Relaxed point defects in BaSiO3 (R-3m)

Each is one defect in a periodic cell, named by the atoms that it adds and removes. Nearby atoms may have rearranged, and its site needn't be the most stable one. Unless it was free, the lattice is the bulk crystal's, which may come from another functional.

Fe in place of one Si atom (Ba18FeO54Si17, charge -2, atomic moments summing to 3.9 μB), loosely relaxed in r2SCAN:
90
Lattice="-2.7759 -8.0134 6.6555 -8.3278 1.6027 6.6555 -8.3278 -1.6027 -6.6555" pbc="T T T"
O -9.921 -2.518 -4.493
Ba -8.325 -1.605 -2.339
O -9.948 -3.908 -2.204
O -6.714 -3.905 -2.203
O -11.135 -1.853 -2.208
O -5.52 -1.851 -2.21
Si -11.162 -3.24 -0.967
Si -5.5 -3.239 -0.961
O -11.163 -4.908 -0.053
O -9.716 -7.218 -0.012
Ba -8.335 -4.775 0.025
O -9.98 -2.56 -0.016
O -6.685 -2.542 -0.022
O -15.279 -2.389 0.043
O -12.594 -2.414 -0.037
O -4.063 -2.404 -0.037
Ba -16.647 -0.003 0.001
Ba -11.079 -0.025 0.027
Ba -5.581 -0.015 0.024
Fe -8.322 -1.607 0.829
Si -11.122 -6.413 0.906
Si -13.893 -1.624 0.921
Si -2.762 -1.618 0.917
O -11.108 -7.777 2.141
O -12.289 -5.738 2.144
O -9.94 -5.728 2.13
O -6.714 -5.728 2.144
O -12.705 -0.937 2.133
O -3.946 -0.933 2.132
O -15.474 -5.733 2.173
O -13.879 -2.968 2.164
O -2.774 -2.966 2.161
O -15.058 -0.916 2.161
O -9.592 -0.876 2.342
O -7.056 -0.871 2.348
Ba -13.887 -8.022 2.384
Ba -8.326 -8.013 2.382
Ba -16.651 -3.197 2.4
Ba -11.071 -3.187 2.388
Ba -5.585 -3.18 2.39
O -8.326 -3.068 2.352
Si -11.106 -6.415 3.295
Si -5.545 -6.409 3.313
Si -13.88 -1.601 3.307
Si -8.323 -1.602 3.292
Si -2.775 -1.603 3.304
Ba -13.883 -4.807 4.248
Ba -2.777 -4.816 4.249
Ba -8.319 -4.801 4.294
Ba -11.092 0 4.28
Ba -5.562 0.003 4.283
O -12.295 -7.07 4.438
O -9.92 -7.064 4.438
O -15.477 -7.089 4.489
O -6.727 -7.093 4.476
O -4.375 -7.093 4.48
O -5.548 -5.057 4.487
O -16.654 -5.05 4.494
O -11.109 -5.037 4.478
O -12.688 -2.293 4.482
O -3.972 -2.294 4.477
O -9.505 -2.282 4.578
O -7.14 -2.279 4.575
O -8.326 -0.231 4.565
Si -16.648 -6.406 5.722
Si -11.115 -6.355 5.686
Si -5.555 -6.422 5.712
Si -8.32 -1.589 5.71
O -5.547 -8.002 6.648
O -11.098 -7.727 6.625
O -4.178 -5.641 6.648
O -12.524 -5.548 6.618
O -9.661 -5.521 6.631
O -13.84 -3.265 6.625
O -16.657 -7.995 6.656
O -15.286 -5.618 6.651
O -6.921 -5.623 6.661
Ba -11.074 -3.188 6.668
O -8.309 -3.193 6.714
Ba -5.579 -3.216 6.659
O -9.694 -0.786 6.701
Si -13.851 -4.792 7.567
Si -8.338 -4.789 7.591
O -13.87 -6.158 8.796
O -8.33 -6.156 8.81
O -12.689 -4.123 8.824
O -9.506 -4.122 8.839
Ba -11.1 -6.459 9.038
Si -8.329 -4.808 9.985
O -9.502 -5.485 11.144

Fe in place of one Si atom (Ba18FeO54Si17, atomic moments summing to 3.9 μB), loosely relaxed in r2SCAN:
90
Lattice="-2.7759 -8.0134 6.6555 -8.3278 1.6027 6.6555 -8.3278 -1.6027 -6.6555" pbc="T T T"
O -9.932 -2.519 -4.486
Ba -8.32 -1.602 -2.409
O -9.944 -3.89 -2.166
O -6.718 -3.9 -2.191
O -11.122 -1.854 -2.169
O -5.536 -1.851 -2.19
Si -11.153 -3.234 -0.957
Si -5.514 -3.235 -0.955
Ba -11.099 -9.613 -0.001
O -9.716 -7.21 -0.01
O -11.123 -4.822 -0.019
Ba -8.314 -4.815 -0.012
O -6.767 -2.505 -0.016
O -15.258 -2.4 0.01
O -12.514 -2.415 -0.019
O -9.795 -2.448 -0.019
O -4.092 -2.402 -0.022
O -13.88 -0.005 -0.01
Si -11.106 -6.413 0.926
Si -13.886 -1.608 0.933
Fe -8.348 -1.606 0.894
Si -2.768 -1.607 0.931
O -12.28 -5.734 2.149
O -9.93 -5.727 2.144
O -6.72 -5.723 2.149
O -12.704 -0.931 2.144
O -11.101 -7.773 2.152
O -15.478 -5.746 2.166
O -13.878 -2.964 2.155
O -2.774 -2.961 2.167
O -15.059 -0.922 2.157
O -7.176 -0.927 2.2
O -3.961 -0.928 2.152
O -8.352 -3.002 2.279
O -9.58 -0.895 2.313
Ba -13.885 -8.019 2.385
Ba -8.321 -8.012 2.375
Ba -16.654 -3.208 2.406
Ba -11.116 -3.206 2.399
Ba -5.554 -3.214 2.389
Si -11.102 -6.414 3.311
Si -5.551 -6.407 3.318
Si -13.881 -1.602 3.315
Si -2.781 -1.602 3.317
Si -8.384 -1.613 3.379
Ba -13.883 -4.813 4.251
Ba -8.319 -4.814 4.278
Ba -2.774 -4.816 4.256
Ba -11.112 0.012 4.28
Ba -5.554 0.006 4.27
O -15.481 -7.098 4.489
O -12.284 -7.079 4.465
O -9.922 -7.077 4.468
O -6.73 -7.089 4.482
O -4.377 -7.089 4.486
O -16.656 -5.058 4.49
O -5.552 -5.052 4.488
O -11.101 -5.043 4.483
O -12.692 -2.288 4.486
O -7.157 -2.273 4.51
O -3.972 -2.292 4.478
O -8.324 -0.242 4.523
O -9.514 -2.287 4.56
Si -16.653 -6.411 5.713
Si -11.107 -6.369 5.7
Si -5.546 -6.41 5.711
Si -8.315 -1.595 5.751
Ba -8.322 -8.017 6.626
O -11.103 -7.85 6.636
O -15.275 -5.617 6.647
O -12.496 -5.578 6.639
O -9.683 -5.564 6.636
O -4.161 -5.613 6.647
O -13.845 -3.246 6.634
Ba -13.885 -8.003 6.655
O -5.544 -8.005 6.653
O -6.931 -5.617 6.654
Ba -11.08 -3.195 6.669
O -8.304 -3.191 6.685
Ba -5.565 -3.218 6.659
O -9.685 -0.79 6.687
Si -13.86 -4.796 7.578
Si -8.328 -4.809 7.593
O -13.872 -6.157 8.802
O -8.335 -6.178 8.812
O -12.692 -4.122 8.824
O -9.503 -4.131 8.823
Ba -11.113 -6.405 9.05
Si -8.33 -4.817 9.981
O -9.506 -5.492 11.144

Fe in place of one Si atom (Ba18FeO54Si17, charge +2, atomic moments summing to 3.8 μB), relaxed in r2SCAN:
90
Lattice="-2.7759 -8.0134 6.6555 -8.3278 1.6027 6.6555 -8.3278 -1.6027 -6.6555" pbc="T T T"
Ba -8.325 -1.601 -6.652
O -9.929 -2.523 -4.49
Ba -8.326 -1.6 -2.407
O -9.944 -3.89 -2.162
O -6.715 -3.888 -2.164
O -11.12 -1.86 -2.165
O -5.542 -1.855 -2.165
Si -11.158 -3.242 -0.949
Si -5.502 -3.238 -0.946
O -9.715 -7.212 -0.006
O -11.126 -4.825 -0.013
Ba -8.33 -4.818 -0.029
O -15.273 -2.404 0.008
O -12.516 -2.415 -0.012
O -9.786 -2.447 -0.011
O -6.87 -2.445 -0.011
O -4.141 -2.412 -0.011
O -13.877 -0.002 -0.004
O -2.777 -0.006 -0.009
Si -11.105 -6.416 0.927
Si -13.884 -1.604 0.931
Fe -8.328 -1.603 0.91
Si -2.767 -1.602 0.931
O -11.098 -7.769 2.159
O -15.479 -5.74 2.163
O -12.275 -5.738 2.158
O -9.927 -5.725 2.154
O -6.718 -5.729 2.155
O -13.876 -2.957 2.163
O -8.327 -2.96 2.203
O -2.771 -2.958 2.16
O -15.049 -0.92 2.164
O -12.696 -0.93 2.158
O -9.503 -0.924 2.202
O -7.148 -0.922 2.204
O -3.951 -0.927 2.155
Ba -13.885 -8.014 2.388
Ba -8.33 -8.013 2.384
Ba -16.655 -3.207 2.405
Ba -11.123 -3.22 2.39
Ba -5.536 -3.213 2.397
Si -11.099 -6.414 3.317
Si -5.551 -6.412 3.322
Si -13.879 -1.599 3.321
Si -2.775 -1.604 3.32
Si -8.327 -1.602 3.388
Ba -13.881 -4.814 4.252
Ba -8.325 -4.819 4.279
Ba -2.769 -4.812 4.262
Ba -11.108 0.007 4.276
Ba -5.542 0.012 4.28
O -15.484 -7.09 4.491
O -12.279 -7.078 4.489
O -9.929 -7.078 4.49
O -6.726 -7.089 4.484
O -4.381 -7.092 4.486
O -16.656 -5.055 4.493
O -5.555 -5.059 4.488
O -11.104 -5.04 4.48
O -12.692 -2.288 4.481
O -9.506 -2.282 4.498
O -7.149 -2.282 4.499
O -3.97 -2.29 4.477
O -8.327 -0.241 4.497
Si -16.661 -6.41 5.719
Si -11.106 -6.353 5.705
Si -5.546 -6.412 5.72
Si -8.325 -1.599 5.754
Ba -13.886 -8.009 6.63
Ba -8.321 -8.01 6.63
O -11.102 -7.936 6.643
O -12.488 -5.591 6.647
O -9.71 -5.587 6.646
O -6.945 -5.614 6.649
O -13.861 -3.213 6.648
O -15.264 -5.608 6.651
O -4.169 -5.618 6.652
Ba -11.086 -3.197 6.668
O -8.323 -3.198 6.663
Ba -5.566 -3.216 6.662
O -9.705 -0.799 6.662
Si -13.871 -4.804 7.578
Si -8.328 -4.805 7.592
O -13.87 -6.162 8.81
O -8.331 -6.166 8.815
O -12.7 -4.13 8.821
O -9.501 -4.128 8.82
Ba -11.098 -6.392 9.052
Si -8.329 -4.807 9.982
O -9.503 -5.489 11.144

Fe in place of one Si atom (Ba18FeO54Si17, charge -4, atomic moments summing to 3.9 μB), loosely relaxed in r2SCAN:
90
Lattice="-2.7759 -8.0134 6.6555 -8.3278 1.6027 6.6555 -8.3278 -1.6027 -6.6555" pbc="T T T"
O -9.919 -2.509 -4.461
Si -11.104 -3.205 -3.319
Ba -8.317 -1.599 -2.309
O -9.956 -3.92 -2.173
O -11.147 -1.857 -2.172
O -5.521 -1.837 -2.192
O -6.686 -3.924 -2.146
Si -11.201 -3.261 -0.9
Si -5.459 -3.22 -0.913
O -10.183 -7.04 -0.07
Ba -8.308 -4.867 0.019
O -11.274 -4.796 0.002
O -12.569 -2.559 0.009
O -9.968 -2.55 0.002
O -6.686 -2.517 -0.005
O -4.04 -2.34 -0.042
O -13.964 -0.477 -0.038
Ba -5.588 -0.029 -0.004
O -5.326 -4.676 0.076
Fe -8.362 -1.617 0.815
Si -11.254 -6.338 0.928
Si -13.897 -1.773 0.942
Si -2.758 -1.592 0.928
Ba -8.332 -8.027 2.078
O -15.477 -5.746 2.095
O -11.163 -7.786 2.215
O -12.328 -5.725 2.176
O -9.973 -5.722 2.15
O -6.677 -5.695 2.182
O -13.891 -3.006 2.194
O -2.771 -2.952 2.166
O -15.096 -0.965 2.24
O -12.711 -0.969 2.168
O -3.941 -0.922 2.151
O -8.343 -3.067 2.334
O -7.078 -0.876 2.327
Ba -13.894 -8.036 2.395
Ba -16.671 -3.202 2.405
Ba -11.068 -3.177 2.396
Ba -5.592 -3.164 2.394
O -9.603 -0.868 2.351
Si -11.093 -6.436 3.328
Si -5.557 -6.416 3.333
Si -13.884 -1.58 3.342
Si -8.331 -1.605 3.281
Ba -8.321 -4.827 4.235
Ba -13.84 -4.785 4.255
Ba -2.797 -4.803 4.257
Ba -11.094 0.023 4.276
Ba -5.556 -0.021 4.276
O -15.46 -7.092 4.38
O -9.907 -7.082 4.441
O -16.645 -5.033 4.377
O -6.729 -7.105 4.48
O -4.372 -7.073 4.529
O -12.298 -7.043 4.497
O -5.565 -5.055 4.494
O -11.08 -5.035 4.468
O -12.664 -2.268 4.488
O -7.146 -2.288 4.538
O -3.983 -2.3 4.459
O -9.5 -2.263 4.571
O -8.3 -0.23 4.58
Si -16.638 -6.396 5.59
Si -5.579 -6.418 5.739
Si -11.073 -6.33 5.733
Si -8.304 -1.598 5.711
O -11.082 -7.749 6.637
O -9.632 -5.558 6.579
O -6.995 -5.649 6.611
O -14.773 -5.328 6.577
O -8.336 -3.259 6.641
Ba -5.635 -3.257 6.613
Ba -11.01 -3.142 6.642
Ba -19.38 -7.986 6.67
Ba -13.925 -7.972 6.684
O -5.556 -8.007 6.669
O -4.388 -5.632 6.743
O -12.267 -5.482 6.722
O -9.705 -0.756 6.705
O -7.055 -0.979 6.775
Si -8.34 -4.821 7.516
Si -13.674 -4.692 7.583
O -8.336 -6.174 8.755
O -13.813 -6.148 8.849
O -9.512 -4.139 8.767
O -12.641 -4.096 8.877
Ba -11.096 -6.472 9.05
Si -8.327 -4.811 9.889
O -9.498 -5.484 11.051

Fe in place of one Si atom (Ba18FeO54Si17, charge -3, atomic moments summing to 3 μB), loosely relaxed in r2SCAN:
90
Lattice="-2.7759 -8.0134 6.6555 -8.3278 1.6027 6.6555 -8.3278 -1.6027 -6.6555" pbc="T T T"
O -9.92 -2.519 -4.494
Ba -8.327 -1.604 -2.313
O -9.954 -3.907 -2.203
O -6.712 -3.894 -2.201
O -11.144 -1.857 -2.212
O -5.511 -1.849 -2.221
Si -11.196 -3.254 -0.97
Si -5.474 -3.246 -0.958
O -11.195 -4.951 -0.076
O -12.653 -2.419 -0.058
O -4.009 -2.407 -0.059
O -9.714 -7.214 -0.013
O -10.085 -2.597 0.035
O -6.591 -2.549 0.022
Ba -5.612 -0.04 0.047
Ba -8.339 -4.681 0.064
O -15.298 -2.383 0.052
Ba -11.039 -0.058 0.06
Fe -8.33 -1.623 0.702
Si -11.124 -6.415 0.899
Si -13.902 -1.63 0.916
Si -2.752 -1.623 0.91
O -11.107 -7.775 2.132
O -12.295 -5.742 2.149
O -9.949 -5.724 2.126
O -6.711 -5.728 2.144
O -12.708 -0.944 2.127
O -3.943 -0.941 2.124
O -15.471 -5.734 2.175
O -13.89 -2.97 2.172
O -2.767 -2.969 2.166
O -15.057 -0.914 2.158
Ba -13.884 -8.03 2.386
Ba -8.322 -8.001 2.376
Ba -16.657 -3.198 2.397
Ba -11.055 -3.182 2.402
Ba -5.602 -3.172 2.391
O -8.328 -3.088 2.367
O -9.609 -0.873 2.354
O -7.042 -0.867 2.361
Si -8.324 -1.602 3.228
Si -16.655 -6.408 3.334
Si -11.107 -6.42 3.291
Si -5.542 -6.409 3.311
Si -13.882 -1.597 3.306
Si -2.774 -1.603 3.302
Ba -2.777 -4.824 4.246
Ba -13.881 -4.811 4.257
Ba -8.317 -4.794 4.291
Ba -11.078 0.002 4.279
Ba -5.569 0.005 4.283
O -12.294 -7.074 4.434
O -9.919 -7.06 4.428
O -15.474 -7.085 4.488
O -6.726 -7.094 4.476
O -4.376 -7.096 4.479
O -5.548 -5.062 4.491
O -16.648 -5.046 4.495
O -11.11 -5.036 4.48
O -12.683 -2.296 4.482
O -3.982 -2.3 4.471
O -9.508 -2.281 4.589
O -7.138 -2.275 4.58
O -8.326 -0.221 4.564
Si -16.638 -6.395 5.731
Si -5.556 -6.429 5.717
Si -11.119 -6.343 5.683
Si -8.319 -1.577 5.683
O -5.546 -8.002 6.649
O -12.532 -5.538 6.612
O -9.641 -5.497 6.621
O -13.822 -3.282 6.617
O -16.661 -7.983 6.66
O -11.086 -7.664 6.659
O -4.188 -5.658 6.655
O -15.286 -5.615 6.654
O -6.914 -5.632 6.665
Ba -11.062 -3.189 6.681
O -8.299 -3.196 6.721
Ba -5.585 -3.22 6.66
O -9.679 -0.781 6.71
Si -13.85 -4.791 7.562
Si -8.339 -4.784 7.589
O -13.87 -6.159 8.794
O -8.327 -6.151 8.809
O -12.685 -4.125 8.83
O -9.502 -4.117 8.846
Ba -11.1 -6.482 9.03
O -9.497 -5.482 11.144
Ba -11.098 -6.407 13.305

Fe in place of one Si atom (Ba18FeO54Si17, charge -1, atomic moments summing to 4.8 μB), relaxed in r2SCAN:
90
Lattice="-2.7759 -8.0134 6.6555 -8.3278 1.6027 6.6555 -8.3278 -1.6027 -6.6555" pbc="T T T"
O -9.924 -2.518 -4.494
Ba -8.327 -1.603 -2.415
O -9.941 -3.9 -2.193
O -6.719 -3.899 -2.194
O -11.125 -1.851 -2.196
O -5.531 -1.849 -2.198
Si -11.146 -3.231 -0.964
Si -5.513 -3.231 -0.959
O -9.716 -7.215 -0.011
O -11.143 -4.871 -0.037
Ba -8.33 -4.802 0.006
O -9.899 -2.512 -0.029
O -6.762 -2.503 -0.033
O -15.274 -2.396 0.036
O -12.558 -2.412 -0.026
O -4.099 -2.405 -0.026
Ba -11.102 -0.008 0.006
Ba -5.557 -0.004 0.005
Si -11.115 -6.409 0.915
Si -13.887 -1.62 0.928
Fe -8.325 -1.603 0.868
Si -2.768 -1.614 0.925
O -11.104 -7.774 2.144
O -12.285 -5.734 2.147
O -9.934 -5.728 2.139
O -6.718 -5.729 2.148
O -12.702 -0.932 2.142
O -3.951 -0.929 2.14
O -15.475 -5.736 2.171
O -13.877 -2.966 2.164
O -2.776 -2.964 2.162
O -15.056 -0.918 2.16
O -8.327 -3.028 2.315
O -9.561 -0.891 2.311
O -7.091 -0.89 2.315
Ba -13.887 -8.019 2.386
Ba -8.321 -8.011 2.381
Ba -16.655 -3.205 2.4
Ba -11.082 -3.193 2.394
Ba -5.573 -3.193 2.395
Si -11.104 -6.412 3.302
Si -5.546 -6.409 3.315
Si -13.878 -1.602 3.312
Si -8.327 -1.602 3.348
Si -2.777 -1.602 3.31
Ba -13.882 -4.81 4.248
Ba -2.777 -4.815 4.249
Ba -8.321 -4.8 4.279
Ba -11.094 0 4.272
Ba -5.557 0.003 4.277
O -15.478 -7.091 4.49
O -12.289 -7.077 4.452
O -9.922 -7.073 4.452
O -6.726 -7.091 4.48
O -4.374 -7.092 4.482
O -16.655 -5.052 4.493
O -5.549 -5.055 4.486
O -11.106 -5.041 4.479
O -12.691 -2.29 4.483
O -3.968 -2.291 4.479
O -9.506 -2.282 4.566
O -7.145 -2.28 4.563
O -8.327 -0.236 4.558
Si -16.653 -6.411 5.717
Si -11.109 -6.368 5.691
Si -5.548 -6.415 5.71
Si -8.324 -1.595 5.735
O -5.549 -8.007 6.648
O -11.101 -7.812 6.618
O -15.28 -5.615 6.649
O -12.511 -5.568 6.629
O -9.68 -5.553 6.636
O -4.173 -5.629 6.649
O -13.851 -3.245 6.633
O -16.658 -8.002 6.655
O -6.929 -5.618 6.656
Ba -11.081 -3.194 6.666
O -8.315 -3.198 6.701
Ba -5.57 -3.214 6.657
O -9.703 -0.792 6.693
Ba -8.323 1.6 6.653
Si -13.857 -4.796 7.576
Si -8.335 -4.798 7.594
O -13.872 -6.161 8.801
O -8.329 -6.164 8.811
O -12.691 -4.123 8.821
O -9.506 -4.127 8.833
Ba -11.102 -6.436 9.049
Si -8.329 -4.811 9.984
O -9.504 -5.488 11.143

Fe in place of one Si atom (Ba18FeO54Si17, charge +1, atomic moments summing to 2.9 μB), loosely relaxed in r2SCAN:
90
Lattice="-2.7759 -8.0134 6.6555 -8.3278 1.6027 6.6555 -8.3278 -1.6027 -6.6555" pbc="T T T"
O -9.928 -2.521 -4.491
Ba -8.326 -1.601 -2.413
O -9.941 -3.89 -2.162
O -6.716 -3.89 -2.165
O -11.116 -1.855 -2.163
O -5.54 -1.854 -2.164
Si -11.157 -3.24 -0.955
Si -5.501 -3.24 -0.954
Ba -11.102 -9.614 0.002
O -9.717 -7.211 -0.004
O -11.126 -4.821 -0.012
Ba -8.328 -4.822 -0.03
O -12.514 -2.415 -0.012
O -9.784 -2.444 -0.009
O -6.871 -2.443 -0.011
O -4.141 -2.41 -0.011
O -13.877 -0.006 -0.004
O -2.777 -0.007 -0.007
Si -11.108 -6.415 0.932
Si -13.882 -1.605 0.937
Fe -8.327 -1.602 0.91
Si -2.772 -1.599 0.936
O -11.099 -7.769 2.16
O -15.48 -5.739 2.162
O -12.28 -5.734 2.159
O -9.926 -5.724 2.153
O -6.724 -5.727 2.153
O -13.88 -2.961 2.161
O -8.328 -2.96 2.206
O -2.773 -2.959 2.16
O -15.052 -0.921 2.162
O -12.694 -0.927 2.156
O -9.503 -0.925 2.205
O -7.149 -0.923 2.207
O -3.958 -0.925 2.156
Ba -13.884 -8.013 2.388
Ba -8.321 -8.011 2.382
Ba -16.655 -3.209 2.405
Ba -11.128 -3.221 2.393
Ba -5.526 -3.223 2.397
Si -11.1 -6.411 3.316
Si -5.551 -6.412 3.322
Si -13.877 -1.601 3.319
Si -2.777 -1.601 3.319
Si -8.327 -1.602 3.39
Ba -13.886 -4.814 4.251
Ba -8.319 -4.827 4.277
Ba -2.773 -4.814 4.262
Ba -11.115 0.015 4.276
Ba -5.539 0.014 4.278
O -15.479 -7.093 4.492
O -12.277 -7.079 4.489
O -9.926 -7.077 4.49
O -6.729 -7.093 4.487
O -4.376 -7.092 4.488
O -16.656 -5.055 4.492
O -5.552 -5.055 4.489
O -11.101 -5.036 4.48
O -12.687 -2.29 4.482
O -9.506 -2.282 4.498
O -7.148 -2.282 4.499
O -3.97 -2.291 4.479
O -8.326 -0.24 4.498
Si -16.659 -6.411 5.713
Si -11.106 -6.35 5.7
Si -5.544 -6.409 5.711
Si -8.325 -1.6 5.756
Ba -13.889 -8.006 6.627
Ba -8.317 -8.008 6.63
O -11.1 -7.936 6.644
O -15.265 -5.609 6.649
O -12.486 -5.591 6.645
O -9.71 -5.588 6.645
O -6.946 -5.615 6.649
O -13.86 -3.212 6.646
O -4.169 -5.618 6.656
Ba -11.086 -3.196 6.669
O -8.325 -3.196 6.661
Ba -5.569 -3.219 6.666
O -9.704 -0.799 6.66
O -6.946 -0.802 6.66
Si -13.874 -4.805 7.588
Si -8.327 -4.812 7.598
O -13.872 -6.167 8.808
O -8.335 -6.174 8.815
O -12.698 -4.127 8.819
O -9.503 -4.131 8.819
Ba -11.103 -6.381 9.056
Si -8.328 -4.812 9.983
O -9.505 -5.49 11.146
